Relaxed crystal structures

Pt3Ge (I4/mcm), relaxed in PBEsol:
{"group": "I4/mcm", "cell": {"a": 5.494, "c": 7.967}, "sites": [["Pt", "4a", 0, 0, 0.25], ["Pt", "8h", 0.1949, 0.6949, 0], ["Ge", "4b", 0, 0.5, 0.25]]}
